Relaxed structures from a DFT study of Co substituting for Si at the Σ11 (113)[1-10] symmetric tilt grain boundary in fluorite CoSi2

They can include metastable forms and reference structures, such as a clean host or a free molecule. Learned potentials proposed many of the starting structures, and made any amorphous part.

A periodic cell (Co61Si119), relaxed in r2SCAN with the first 26 atoms held:
180
Lattice="9.3966 6.233 0 -5.638 6.233 0 0 0 24.167" pbc="T T T"
Si -1.751 3.025 0.036
Si 1.753 2.995 0.038
Si 3.632 9.229 0.038
Si 0.128 9.258 0.036
Si -3.774 4.719 1.103
Si 3.744 4.719 1.103
Si 0.012 4.784 1.135
Si 1.891 11.017 1.135
Si -1.89 6.442 1.382
Si 5.627 6.442 1.382
Si 0.009 0.153 1.489
Si 1.889 6.386 1.489
Si 1.903 6.186 22.574
Si 3.783 12.419 22.574
Si -1.891 6.326 22.694
Si 5.626 6.326 22.694
Co -0.003 2.228 22.853
Co 1.876 8.461 22.853
Si -3.765 4.527 23.04
Si 3.752 4.527 23.04
Si -0.001 4.692 23.037
Si 1.878 10.925 23.037
Co -3.831 6.83 24.094
Co 3.687 6.83 24.094
Co 0.06 6.886 24.142
Co 7.578 6.886 24.142
Co -1.873 4.11 2.034
Co 5.644 4.113 2.036
Co 1.869 4.047 2.058
Co 3.749 10.281 2.058
Si 1.881 1.768 2.291
Si -0.001 8.035 2.287
Si 3.764 8.002 2.293
Si 7.516 8.034 2.292
Si -0.013 3.496 3.299
Si 3.767 3.499 3.287
Si 1.866 9.731 3.3
Si 5.648 9.728 3.284
Co -0.002 1.217 3.49
Co -1.878 7.448 3.453
Co 1.878 7.45 3.483
Co 5.643 7.444 3.462
Si -1.879 5.204 4.057
Si 1.881 5.196 4.053
Si 5.638 5.2 4.068
Si 3.757 11.429 4.056
Si -3.75 6.89 4.74
Si -0.008 6.895 4.739
Si 3.763 6.888 4.734
Si 7.511 6.899 4.756
Co -3.755 4.637 5.261
Co -0.001 4.644 5.268
Co 3.756 4.637 5.272
Co 1.877 10.874 5.276
Si -0.001 2.335 5.566
Si -1.875 8.561 5.553
Si 1.876 8.566 5.56
Si 5.639 8.561 5.558
Si 3.766 10.296 6.444
Si -1.88 4.074 6.456
Si 1.87 4.073 6.456
Si 5.633 4.058 6.47
Co 1.887 1.762 6.748
Co -0.002 7.994 6.748
Co 3.752 7.981 6.747
Co 7.516 8.005 6.782
Si -3.751 5.75 7.26
Si 3.736 5.744 7.268
Si -0.003 5.75 7.261
Si 7.527 5.751 7.257
Si 0.012 1.207 7.963
Si -1.866 7.445 7.994
Si 1.859 7.441 7.986
Si 5.63 7.44 7.966
Co -1.872 5.206 8.522
Co 1.832 5.202 8.544
Co 5.63 5.201 8.52
Co 3.786 11.426 8.519
Si 1.901 2.881 8.704
Si 3.752 9.11 8.693
Si -1.882 2.923 8.754
Si -0.007 9.066 8.771
Si 1.872 10.882 9.614
Si -0.086 4.633 9.735
Si 3.749 4.67 9.662
Si -3.654 4.659 9.756
Co 0.039 2.337 10.011
Co -1.908 8.601 9.996
Co 1.912 8.619 9.982
Co 5.603 8.565 10.018
Si -0.009 0.073 10.515
Si 5.645 6.282 10.54
Si -1.784 6.25 10.62
Si 1.701 6.377 10.552
Co 1.876 4.05 10.819
Co 5.646 3.998 10.847
Co 3.76 10.272 10.805
Si 1.923 1.593 10.963
Si 3.714 7.81 10.952
Si 7.52 7.963 10.959
Co 7.521 5.654 12.023
Si 0.133 3.221 12.138
Si 3.799 3.263 12.101
Co -3.826 5.602 12.07
Co 0.07 5.606 12.071
Co 3.777 5.597 12.084
Si 1.853 9.526 12.1
Si 5.503 9.464 12.133
Si 0.02 7.79 12.867
Si 1.878 1.451 13.217
Si 3.754 7.696 13.206
Si 7.52 7.759 13.191
Si -1.846 6.033 13.454
Si 1.873 6.074 13.538
Si 5.645 6.063 13.528
Si 3.74 12.311 13.551
Co -1.832 8.343 14.045
Co 0.012 2.17 14.143
Co 1.847 8.394 14.059
Co 5.625 8.39 14.13
Si 3.761 4.43 14.36
Si -3.749 4.464 14.367
Si -0.004 4.472 14.358
Si 1.88 10.683 14.371
Si 1.922 2.736 15.346
Si -0.003 8.936 15.309
Si -1.882 2.752 15.36
Si 3.735 8.974 15.353
Co -1.879 5.03 15.537
Co 1.891 5.007 15.548
Co 5.639 5.005 15.544
Co 3.753 11.248 15.555
Si 0.006 1.035 16.133
Si -1.862 7.275 16.095
Si 1.865 7.27 16.081
Si 5.634 7.263 16.128
Si -3.755 5.576 16.814
Si 0.006 5.582 16.786
Si 3.764 5.569 16.816
Si 7.512 5.584 16.803
Co 1.898 1.601 17.324
Co 0.003 7.833 17.326
Co 3.744 7.826 17.321
Co 7.516 7.836 17.333
Si -1.884 3.915 17.627
Si 1.887 3.905 17.626
Si 5.634 3.899 17.618
Si 3.763 10.136 17.629
Si 0.009 2.18 18.502
Si -1.869 8.406 18.516
Si 1.876 8.412 18.505
Si 5.631 8.405 18.512
Co -3.759 4.473 18.842
Co 0.003 4.492 18.799
Co 3.761 4.472 18.842
Co 1.881 10.721 18.805
Si -3.761 6.733 19.324
Si 0.009 6.735 19.325
Si 3.749 6.732 19.325
Si 7.524 6.734 19.329
Si -1.872 5.047 20.031
Si 1.877 5.047 20.029
Si 5.645 5.044 20.03
Si 3.755 11.28 20.031
Co 0.004 1.066 20.584
Co -1.876 7.285 20.586
Co 1.88 7.297 20.588
Co 5.638 7.285 20.584
Si 3.765 3.343 20.821
Si -0.006 3.382 20.754
Si 1.872 9.613 20.757
Si 5.643 9.576 20.82
Si 1.952 1.622 21.761
Si -0.079 7.877 21.779
Si 3.829 7.856 21.759
Si 7.439 7.877 21.775
Co 1.85 3.908 22.079
Co -1.854 3.959 22.093
Co 5.663 3.96 22.095
Co 3.73 10.141 22.08

A periodic cell (Co61Si119), relaxed in r2SCAN with the first 26 atoms held:
180
Lattice="9.3966 6.233 0 -5.638 6.233 0 0 0 24.167" pbc="T T T"
Si -1.751 3.025 0.036
Si 1.753 2.995 0.038
Si 3.632 9.229 0.038
Si 0.128 9.258 0.036
Si -3.774 4.719 1.103
Si 3.744 4.719 1.103
Si 0.012 4.784 1.135
Si 1.891 11.017 1.135
Si -1.89 6.442 1.382
Si 5.627 6.442 1.382
Si 0.009 0.153 1.489
Si 1.889 6.386 1.489
Si 1.903 6.186 22.574
Si 3.783 12.419 22.574
Si -1.891 6.326 22.694
Si 5.626 6.326 22.694
Co -0.003 2.228 22.853
Co 1.876 8.461 22.853
Si -3.765 4.527 23.04
Si 3.752 4.527 23.04
Si -0.001 4.692 23.037
Si 1.878 10.925 23.037
Co -3.831 6.83 24.094
Co 3.687 6.83 24.094
Co 0.06 6.886 24.142
Co 7.578 6.886 24.142
Co -1.873 4.11 2.035
Co 5.644 4.11 2.034
Co 1.869 4.045 2.058
Co 3.749 10.279 2.057
Si 1.883 1.766 2.295
Si -0.001 8.032 2.291
Si 3.761 7.999 2.294
Si 7.517 8.032 2.292
Si -0.013 3.492 3.299
Si 3.768 3.49 3.282
Si 1.867 9.722 3.295
Si 5.647 9.723 3.282
Co -0.002 1.212 3.49
Co -1.874 7.44 3.458
Co 1.876 7.443 3.488
Co 5.641 7.441 3.459
Si -1.877 5.197 4.062
Si 1.878 5.189 4.056
Si 5.638 5.194 4.066
Si 3.759 11.423 4.055
Si -3.751 6.88 4.737
Si 3.763 6.878 4.733
Si -0.006 6.889 4.754
Si 7.51 6.889 4.753
Co -3.757 4.626 5.263
Co -0.001 4.634 5.275
Co 3.757 4.625 5.263
Co 1.878 10.864 5.267
Si 0.001 2.324 5.566
Si 5.637 8.55 5.559
Si -1.871 8.551 5.558
Si 1.872 8.558 5.564
Si 1.879 4.054 6.449
Si 3.759 10.284 6.441
Si 5.635 4.045 6.46
Si -1.881 4.062 6.456
Co 1.89 1.744 6.747
Co 3.748 7.971 6.744
Co 0 7.99 6.775
Co 7.515 7.994 6.776
Si -3.767 5.732 7.266
Si 0.012 5.733 7.275
Si 3.744 5.728 7.263
Si 7.524 5.736 7.255
Si 0.006 1.19 7.963
Si -1.867 7.422 7.988
Si 1.866 7.413 7.985
Si 5.628 7.422 7.967
Co -1.877 5.189 8.52
Co 1.875 5.165 8.535
Co 5.636 5.173 8.5
Co 3.752 11.405 8.516
Si 1.912 2.848 8.701
Si -1.882 2.905 8.748
Si 3.74 9.088 8.689
Si -0.002 9.081 8.815
Si -3.68 4.628 9.723
Si -0.07 4.634 9.717
Si 3.839 4.587 9.688
Si 1.803 10.828 9.662
Co 0.032 2.335 10.008
Co 1.885 8.529 10.034
Co 5.605 8.55 10.006
Co -1.865 8.486 10.054
Si -0.034 0.055 10.506
Si 5.651 6.192 10.549
Si -1.835 6.168 10.64
Si 1.818 6.294 10.552
Co 1.915 4 10.784
Co 3.73 10.244 10.775
Si 1.888 1.538 10.948
Si 3.762 7.776 10.949
Si 7.511 7.961 10.958
Si 0.014 8.045 11.382
Co 0.074 5.649 11.98
Co 3.777 5.606 12.049
Co 7.533 5.668 11.998
Si 0.145 3.243 12.119
Si 3.679 3.243 12.098
Co -3.839 5.602 12.053
Si 1.972 9.502 12.097
Si 5.495 9.467 12.114
Si 1.914 1.48 13.213
Co 5.648 3.79 13.21
Si 3.712 7.716 13.21
Si 7.535 7.776 13.188
Si -1.794 6.103 13.447
Si 5.643 6.129 13.498
Si 1.792 6.158 13.543
Si 3.755 12.34 13.558
Co 0.032 2.191 14.133
Co -1.847 8.43 14.093
Co 5.615 8.396 14.115
Co 1.859 8.465 14.112
Si -3.732 4.49 14.331
Si -0.007 4.493 14.325
Si 3.689 4.526 14.362
Si 1.929 10.744 14.412
Si -1.881 2.77 15.347
Si 1.923 2.756 15.354
Si -0.005 8.923 15.354
Si 3.742 8.988 15.356
Co -1.869 5.049 15.515
Co 1.855 5.034 15.549
Co 5.631 5.031 15.515
Co 3.782 11.264 15.563
Si 0.01 1.053 16.127
Si -1.859 7.289 16.096
Si 1.856 7.285 16.091
Si 5.634 7.276 16.128
Si -3.738 5.589 16.814
Si -0.009 5.595 16.799
Si 3.758 5.583 16.812
Si 7.511 5.598 16.802
Co 1.896 1.61 17.322
Co 3.748 7.833 17.317
Co 7.515 7.847 17.321
Co 0.001 7.833 17.358
Si -1.881 3.926 17.621
Si 1.878 3.918 17.624
Si 5.633 3.909 17.612
Si 3.77 10.144 17.631
Si 0.008 2.188 18.501
Si -1.874 8.415 18.523
Si 1.881 8.419 18.511
Si 5.632 8.415 18.511
Co -3.755 4.482 18.84
Co 0.001 4.5 18.804
Co 3.762 4.481 18.834
Co 1.878 10.731 18.797
Si -3.763 6.741 19.323
Si 0.007 6.737 19.345
Si 3.75 6.74 19.325
Si 7.526 6.744 19.323
Si 1.879 5.05 20.031
Si 5.645 5.05 20.031
Si -1.873 5.051 20.037
Si 3.754 11.286 20.028
Co 0.003 1.07 20.584
Co -1.88 7.29 20.59
Co 1.882 7.301 20.59
Co 5.64 7.29 20.58
Si -0.008 3.385 20.754
Si 3.764 3.35 20.817
Si 1.872 9.62 20.754
Si 5.644 9.581 20.818
Si 1.95 1.624 21.765
Si -0.079 7.879 21.782
Si 3.831 7.857 21.76
Si 7.439 7.878 21.776
Co 1.849 3.909 22.078
Co -1.854 3.959 22.094
Co 5.663 3.961 22.093
Co 3.73 10.142 22.077

A periodic cell (Co61Si119, net moment 0.9 μB), relaxed in r2SCAN with the first 26 atoms held:
180
Lattice="9.3966 6.233 0 -5.638 6.233 0 0 0 24.167" pbc="T T T"
Si -1.751 3.025 0.036
Si 1.753 2.995 0.038
Si 3.632 9.229 0.038
Si 0.128 9.258 0.036
Si -3.774 4.719 1.103
Si 3.744 4.719 1.103
Si 0.012 4.784 1.135
Si 1.891 11.017 1.135
Si -1.89 6.442 1.382
Si 5.627 6.442 1.382
Si 0.009 0.153 1.489
Si 1.889 6.386 1.489
Si 1.903 6.186 22.574
Si 3.783 12.419 22.574
Si -1.891 6.326 22.694
Si 5.626 6.326 22.694
Co -0.003 2.228 22.853
Co 1.876 8.461 22.853
Si -3.765 4.527 23.04
Si 3.752 4.527 23.04
Si -0.001 4.692 23.037
Si 1.878 10.925 23.037
Co -3.831 6.83 24.094
Co 3.687 6.83 24.094
Co 0.06 6.886 24.142
Co 7.578 6.886 24.142
Co -1.873 4.113 2.034
Co 5.645 4.114 2.035
Co 1.87 4.05 2.058
Co 3.749 10.281 2.056
Si 1.883 1.77 2.287
Si 0 8.037 2.286
Si 3.762 8.002 2.286
Si 7.516 8.036 2.287
Si -0.012 3.504 3.298
Si 3.768 3.501 3.282
Si 1.868 9.735 3.297
Si 5.647 9.733 3.28
Co -0.003 1.222 3.481
Co -1.875 7.45 3.451
Co 5.641 7.449 3.452
Co 1.878 7.454 3.482
Si 3.759 11.437 4.047
Si -1.878 5.21 4.056
Si 1.877 5.2 4.055
Si 5.642 5.209 4.059
Si -3.753 6.897 4.728
Si -0.006 6.905 4.746
Si 3.764 6.892 4.728
Si 7.512 6.907 4.747
Co -3.758 4.648 5.255
Co 3.76 4.644 5.261
Co -0.005 4.653 5.273
Co 1.885 10.887 5.271
Si -1.875 8.57 5.546
Si 5.643 8.572 5.543
Si -0.005 2.345 5.553
Si 1.878 8.577 5.552
Si 1.876 4.08 6.449
Si 5.641 4.085 6.447
Si 3.765 10.315 6.446
Si -1.886 4.089 6.455
Co 1.876 1.774 6.725
Co 3.76 8.003 6.726
Co 0.001 8.018 6.755
Co 7.516 8.019 6.759
Si -3.77 5.765 7.247
Si -0.006 5.764 7.269
Si 3.752 5.757 7.258
Si 7.548 5.764 7.266
Si 1.881 7.45 7.947
Si 5.638 7.447 7.945
Si 0.002 1.219 7.964
Si -1.884 7.464 7.955
Co -1.911 5.23 8.518
Co 1.871 5.21 8.511
Co 5.656 5.219 8.502
Co 3.791 11.436 8.536
Si -1.893 2.926 8.741
Si 1.879 2.866 8.712
Si 3.774 9.109 8.681
Si 0.006 9.162 8.732
Si -3.666 4.579 9.736
Si 3.843 4.641 9.691
Si -0.115 4.688 9.72
Si 1.829 10.892 9.699
Co -0.018 2.412 9.957
Co 5.614 8.498 10.011
Co -1.862 8.608 9.96
Co 1.911 8.581 9.992
Si 1.841 6.318 10.5
Si 0.139 0.112 10.553
Si -1.993 6.244 10.629
Si 5.659 6.157 10.62
Co 1.867 4.067 10.752
Co 3.767 10.243 10.766
Si 7.54 7.93 10.933
Si -0.006 7.974 10.939
Co 1.882 1.563 11.033
Si 3.759 7.796 10.95
Co 3.692 5.6 12.048
Co 7.609 5.642 12.005
Co 0.047 5.662 12.003
Si 0.204 3.194 12.095
Si 3.537 3.174 12.088
Si 5.545 9.403 12.128
Si 2 9.483 12.116
Co -3.813 5.481 12.185
Si 1.867 1.389 13.163
Si -0.011 7.748 13.172
Si 3.746 7.677 13.217
Si 7.551 7.736 13.175
Si 5.653 6.005 13.435
Si -1.867 5.998 13.477
Si 1.855 6.077 13.549
Si 3.745 12.288 13.591
Co 0.027 2.167 14.133
Co -1.907 8.346 14.109
Co 5.64 8.31 14.12
Co 1.879 8.414 14.125
Si 3.75 4.425 14.328
Si 0 4.45 14.342
Si -3.757 4.403 14.374
Si 1.875 10.692 14.373
Si -0.018 8.966 15.348
Si -1.885 2.724 15.352
Si 1.891 2.722 15.36
Si 3.772 8.958 15.368
Co -1.873 4.997 15.545
Co 1.879 5.01 15.547
Co 5.624 5.012 15.518
Co 3.754 11.228 15.582
Si 0.007 1.022 16.126
Si -1.886 7.25 16.126
Si 1.877 7.266 16.12
Si 5.635 7.251 16.148
Si -3.749 5.561 16.816
Si -0.001 5.576 16.798
Si 3.758 5.562 16.813
Si 7.504 5.572 16.802
Co 1.884 1.586 17.344
Co -0.005 7.831 17.326
Co 3.757 7.819 17.342
Co 7.519 7.824 17.332
Si -1.884 3.898 17.635
Si 1.884 3.896 17.626
Si 5.629 3.906 17.622
Si 3.761 10.124 17.646
Si 0.003 2.174 18.51
Si -1.877 8.402 18.521
Si 1.875 8.407 18.509
Si 5.641 8.402 18.521
Co -3.757 4.469 18.848
Co 0.004 4.485 18.806
Co 3.759 4.468 18.843
Co 1.872 10.717 18.808
Si -3.767 6.724 19.339
Si 0.006 6.73 19.327
Si 3.75 6.725 19.337
Si 7.525 6.729 19.332
Si -1.87 5.043 20.035
Si 1.875 5.043 20.031
Si 5.64 5.043 20.037
Si 3.751 11.275 20.032
Co -0.002 1.062 20.59
Co -1.876 7.282 20.588
Co 1.878 7.294 20.589
Co 5.64 7.283 20.587
Si 3.764 3.341 20.823
Si -0.006 3.378 20.758
Si 1.871 9.611 20.759
Si 5.644 9.573 20.825
Si 1.951 1.621 21.761
Si -0.078 7.875 21.779
Si 3.829 7.854 21.762
Si 7.438 7.876 21.781
Co 1.85 3.907 22.081
Co -1.855 3.958 22.095
Co 5.662 3.957 22.096
Co 3.729 10.14 22.081

A periodic cell (Co61Si119, net moment 1.5 μB), relaxed in r2SCAN with the first 26 atoms held:
180
Lattice="9.3966 6.233 0 -5.638 6.233 0 0 0 24.167" pbc="T T T"
Si -1.751 3.025 0.036
Si 1.753 2.995 0.038
Si 3.632 9.229 0.038
Si 0.128 9.258 0.036
Si -3.774 4.719 1.103
Si 3.744 4.719 1.103
Si 0.012 4.784 1.135
Si 1.891 11.017 1.135
Si -1.89 6.442 1.382
Si 5.627 6.442 1.382
Si 0.009 0.153 1.489
Si 1.889 6.386 1.489
Si 1.903 6.186 22.574
Si 3.783 12.419 22.574
Si -1.891 6.326 22.694
Si 5.626 6.326 22.694
Co -0.003 2.228 22.853
Co 1.876 8.461 22.853
Si -3.765 4.527 23.04
Si 3.752 4.527 23.04
Si -0.001 4.692 23.037
Si 1.878 10.925 23.037
Co -3.831 6.83 24.094
Co 3.687 6.83 24.094
Co 0.06 6.886 24.142
Co 7.578 6.886 24.142
Co -1.873 4.106 2.034
Co 5.645 4.107 2.034
Co 1.87 4.044 2.056
Co 3.748 10.275 2.058
Si 1.882 1.763 2.295
Si -0.001 8.029 2.292
Si 3.761 7.996 2.296
Si 7.516 8.028 2.292
Si -0.011 3.484 3.297
Si 3.767 3.481 3.28
Si 1.867 9.717 3.298
Si 5.648 9.715 3.282
Co -0.004 1.204 3.489
Co -1.874 7.431 3.457
Co 1.874 7.437 3.49
Co 5.643 7.433 3.46
Si -1.876 5.185 4.065
Si 1.876 5.178 4.06
Si 5.638 5.187 4.065
Si 3.755 11.412 4.059
Si -3.753 6.862 4.724
Si 3.762 6.864 4.728
Si -0.008 6.876 4.754
Si 7.513 6.876 4.755
Co -3.757 4.612 5.265
Co -0.002 4.619 5.277
Co 3.759 4.611 5.264
Co 1.874 10.852 5.278
Si -0.003 2.31 5.565
Si -1.874 8.536 5.557
Si 1.868 8.543 5.567
Si 5.645 8.536 5.559
Si 3.758 10.268 6.444
Si -1.882 4.038 6.458
Si 1.88 4.021 6.451
Si 5.633 4.037 6.458
Co 1.882 1.715 6.731
Co 3.755 7.952 6.735
Co -0.01 7.967 6.785
Co 7.522 7.97 6.783
Si -3.759 5.706 7.271
Si 0.009 5.709 7.276
Si 3.745 5.707 7.263
Si 7.522 5.713 7.28
Si 0.017 1.16 7.978
Si -1.896 7.391 7.987
Si 1.88 7.388 7.964
Si 5.63 7.394 7.962
Co 1.881 5.123 8.536
Co -1.876 5.152 8.532
Co 5.623 5.153 8.531
Co 3.767 11.383 8.529
Si 1.885 2.786 8.712
Si 3.762 9.065 8.683
Si -1.87 2.865 8.758
Si -0.028 9.096 8.758
Si 3.826 4.544 9.707
Si -3.679 4.577 9.716
Si -0.072 4.582 9.705
Si 1.81 10.842 9.693
Co 0.055 2.282 10.033
Co 1.895 8.548 9.998
Co 5.613 8.487 10.013
Co -1.939 8.457 10.063
Si 0.034 0.039 10.537
Si 1.861 6.261 10.492
Si -1.9 6.141 10.638
Si 5.633 6.126 10.626
Co 1.879 3.943 10.795
Co 3.754 10.214 10.77
Si 0.004 7.882 10.945
Si 7.521 7.875 10.935
Si 3.75 7.77 10.958
Si 1.876 1.575 11.327
Co -3.827 5.583 12.005
Co 0.059 5.632 12.02
Co 7.578 5.648 12.013
Si 3.783 3.242 12.088
Si -0.051 3.27 12.078
Co 3.699 5.584 12.061
Si 5.542 9.439 12.101
Si 1.984 9.489 12.11
Si 3.755 7.724 13.222
Si -0.039 7.786 13.186
Si 7.573 7.78 13.179
Co 1.873 3.919 13.302
Si -1.978 6.139 13.446
Si 5.661 6.061 13.466
Si -5.553 6.186 13.538
Si 1.856 6.195 13.61
Co 0.041 2.267 14.106
Co -1.927 8.446 14.094
Co 5.657 8.38 14.106
Co 1.866 8.458 14.13
Si -3.763 4.479 14.309
Si 1.91 10.77 14.327
Si 3.818 4.505 14.417
Si -0.092 4.569 14.366
Si -1.862 2.782 15.337
Si 1.883 2.72 15.375
Si -0.036 9.01 15.35
Si 3.776 9.019 15.357
Co -1.922 5.069 15.519
Co 5.662 5.059 15.541
Co 3.782 11.298 15.533
Co 1.872 5.058 15.575
Si 0.023 1.081 16.086
Si -1.906 7.309 16.101
Si 1.877 7.307 16.136
Si 5.644 7.303 16.134
Si -3.761 5.606 16.827
Si -0.019 5.62 16.801
Si 3.764 5.61 16.83
Si 7.536 5.62 16.795
Co -0.015 7.867 17.316
Co 3.761 7.865 17.333
Co 7.533 7.873 17.309
Co 1.879 1.617 17.368
Si -1.895 3.946 17.617
Si 1.881 3.925 17.631
Si 5.639 3.942 17.627
Si 3.769 10.173 17.622
Si 0 2.202 18.516
Si -1.878 8.43 18.526
Si 1.872 8.434 18.506
Si 5.651 8.43 18.514
Co -3.757 4.498 18.846
Co -0.006 4.513 18.799
Co 3.76 4.496 18.842
Co 1.884 10.746 18.799
Si -3.769 6.746 19.348
Si 0.003 6.757 19.321
Si 3.752 6.754 19.327
Si 7.528 6.758 19.313
Si -1.872 5.061 20.041
Si 1.871 5.06 20.03
Si 5.647 5.062 20.035
Si 3.752 11.292 20.037
Co -0.005 1.076 20.591
Co -1.877 7.297 20.589
Co 1.878 7.309 20.584
Co 5.644 7.297 20.581
Si -0.009 3.395 20.753
Si 3.764 3.357 20.819
Si 1.874 9.627 20.753
Si 5.643 9.588 20.817
Si 1.951 1.627 21.768
Si -0.079 7.882 21.78
Si 3.831 7.858 21.759
Si 7.437 7.881 21.782
Co 1.849 3.912 22.078
Co -1.855 3.962 22.094
Co 5.664 3.964 22.092
Co 3.729 10.142 22.08

A periodic cell (Co61Si119, net moment 2.3 μB), relaxed in r2SCAN with the first 26 atoms held:
180
Lattice="9.3966 6.233 0 -5.638 6.233 0 0 0 24.167" pbc="T T T"
Si -1.751 3.025 0.036
Si 1.753 2.995 0.038
Si 3.632 9.229 0.038
Si 0.128 9.258 0.036
Si -3.774 4.719 1.103
Si 3.744 4.719 1.103
Si 0.012 4.784 1.135
Si 1.891 11.017 1.135
Si -1.89 6.442 1.382
Si 5.627 6.442 1.382
Si 0.009 0.153 1.489
Si 1.889 6.386 1.489
Si 1.903 6.186 22.574
Si 3.783 12.419 22.574
Si -1.891 6.326 22.694
Si 5.626 6.326 22.694
Co -0.003 2.228 22.853
Co 1.876 8.461 22.853
Si -3.765 4.527 23.04
Si 3.752 4.527 23.04
Si -0.001 4.692 23.037
Si 1.878 10.925 23.037
Co -3.831 6.83 24.094
Co 3.687 6.83 24.094
Co 0.06 6.886 24.142
Co 7.578 6.886 24.142
Co -1.873 4.11 2.034
Co 5.644 4.108 2.03
Co 1.869 4.044 2.052
Co 3.75 10.278 2.053
Si 1.88 1.766 2.29
Si -0.001 8.03 2.286
Si 3.763 7.999 2.289
Si 7.516 8.032 2.288
Si -0.012 3.491 3.292
Si 3.767 3.482 3.266
Si 1.869 9.718 3.281
Si 5.647 9.725 3.281
Co -0.004 1.214 3.485
Co -1.876 7.439 3.451
Co 1.878 7.445 3.482
Co 5.643 7.444 3.453
Si 1.871 5.191 4.045
Si 3.763 11.427 4.045
Si -1.878 5.196 4.06
Si 5.641 5.199 4.053
Si -3.752 6.881 4.728
Si -0.007 6.885 4.737
Si 3.766 6.876 4.725
Si 7.51 6.89 4.752
Co 3.751 4.623 5.231
Co 1.887 10.864 5.244
Co -3.758 4.631 5.259
Co -0.002 4.633 5.266
Si -1.875 8.552 5.548
Si -0.005 2.329 5.556
Si 1.877 8.56 5.552
Si 5.641 8.553 5.558
Si 5.634 4.041 6.404
Si 1.884 4.056 6.433
Si 3.756 10.292 6.434
Si -1.882 4.068 6.452
Co 1.877 1.747 6.732
Co 3.756 7.975 6.729
Co 0.003 7.978 6.755
Co 7.517 8.003 6.769
Si 3.746 5.725 7.237
Si 7.526 5.74 7.24
Si -3.773 5.737 7.261
Si 0.021 5.732 7.262
Si -0.001 1.196 7.95
Si -1.88 7.443 7.958
Si 1.884 7.419 7.953
Si 5.632 7.424 7.996
Co 5.637 5.148 8.382
Co -1.869 5.214 8.505
Co 1.888 5.169 8.518
Co 3.737 11.421 8.518
Si -1.879 2.918 8.747
Si 1.883 2.856 8.686
Si 0.011 9.124 8.729
Si 3.748 9.112 8.67
Si -0.084 4.604 9.698
Si -3.682 4.652 9.704
Si 3.915 4.677 9.789
Si 1.729 10.908 9.768
Co -0.005 2.3 10.009
Co -1.892 8.536 10.019
Co 1.94 8.549 10.006
Co 5.608 8.655 9.957
Si -0.021 0.043 10.522
Si 1.842 6.284 10.504
Si -1.859 6.176 10.611
Co 1.877 4 10.75
Co 5.649 6.029 10.758
Co 3.748 10.252 10.766
Si 3.866 7.637 10.87
Si 7.409 7.784 10.882
Si 1.877 1.568 10.953
Si 0.022 7.957 10.953
Co 0.055 5.646 12.017
Si 3.618 3.225 12.127
Si 0.099 3.25 12.108
Co -3.812 5.612 12.065
Co 7.658 5.606 12.139
Si 2.04 9.464 12.123
Si 5.507 9.451 12.101
Co 3.609 5.572 12.179
Si 1.866 1.481 13.22
Si 3.747 7.727 13.183
Si 0.016 7.774 13.187
Si 7.53 7.786 13.151
Si 5.644 6.035 13.439
Si -1.871 6.048 13.469
Si 1.852 6.115 13.61
Si 3.762 12.346 13.607
Co 0.003 2.219 14.134
Co -1.885 8.376 14.121
Co 1.891 8.441 14.146
Co 5.632 8.388 14.111
Si -3.756 4.459 14.36
Si -0.005 4.495 14.366
Si 3.743 4.464 14.382
Si 1.886 10.731 14.374
Si -1.893 2.76 15.354
Si 1.89 2.768 15.377
Si -0.01 9.003 15.358
Si 3.774 8.993 15.372
Co -1.885 5.044 15.54
Co 5.631 5.048 15.538
Co 1.865 5.039 15.596
Co 3.777 11.272 15.59
Si -0.002 1.063 16.127
Si -1.882 7.288 16.141
Si 1.883 7.294 16.136
Si 5.636 7.291 16.129
Si -3.746 5.592 16.839
Si -0.016 5.609 16.819
Si 3.763 5.59 16.83
Si 7.512 5.602 16.803
Co 1.88 1.614 17.346
Co 3.762 7.845 17.349
Co -0.002 7.862 17.337
Co 7.515 7.853 17.335
Si -1.886 3.926 17.631
Si 1.88 3.919 17.65
Si 5.632 3.935 17.631
Si 3.767 10.15 17.645
Si -0.002 2.193 18.515
Si -1.878 8.421 18.528
Si 1.88 8.426 18.516
Si 5.642 8.419 18.527
Co -0.005 4.503 18.816
Co 1.88 10.736 18.809
Co -3.754 4.483 18.857
Co 3.76 4.485 18.853
Si -3.767 6.741 19.338
Si 0.008 6.747 19.331
Si 3.751 6.741 19.339
Si 7.524 6.746 19.33
Si -1.874 5.055 20.045
Si 1.873 5.055 20.038
Si 5.645 5.054 20.039
Si 3.754 11.287 20.036
Co -0.002 1.07 20.592
Co -1.877 7.293 20.59
Co 1.879 7.304 20.592
Co 5.641 7.29 20.591
Si 3.764 3.349 20.826
Si -0.008 3.386 20.762
Si 1.872 9.621 20.76
Si 5.645 9.58 20.828
Si 1.951 1.624 21.765
Si -0.079 7.88 21.782
Si 3.831 7.857 21.766
Si 7.438 7.879 21.784
Co 1.849 3.909 22.081
Co -1.854 3.96 22.099
Co 5.663 3.961 22.096
Co 3.729 10.142 22.081
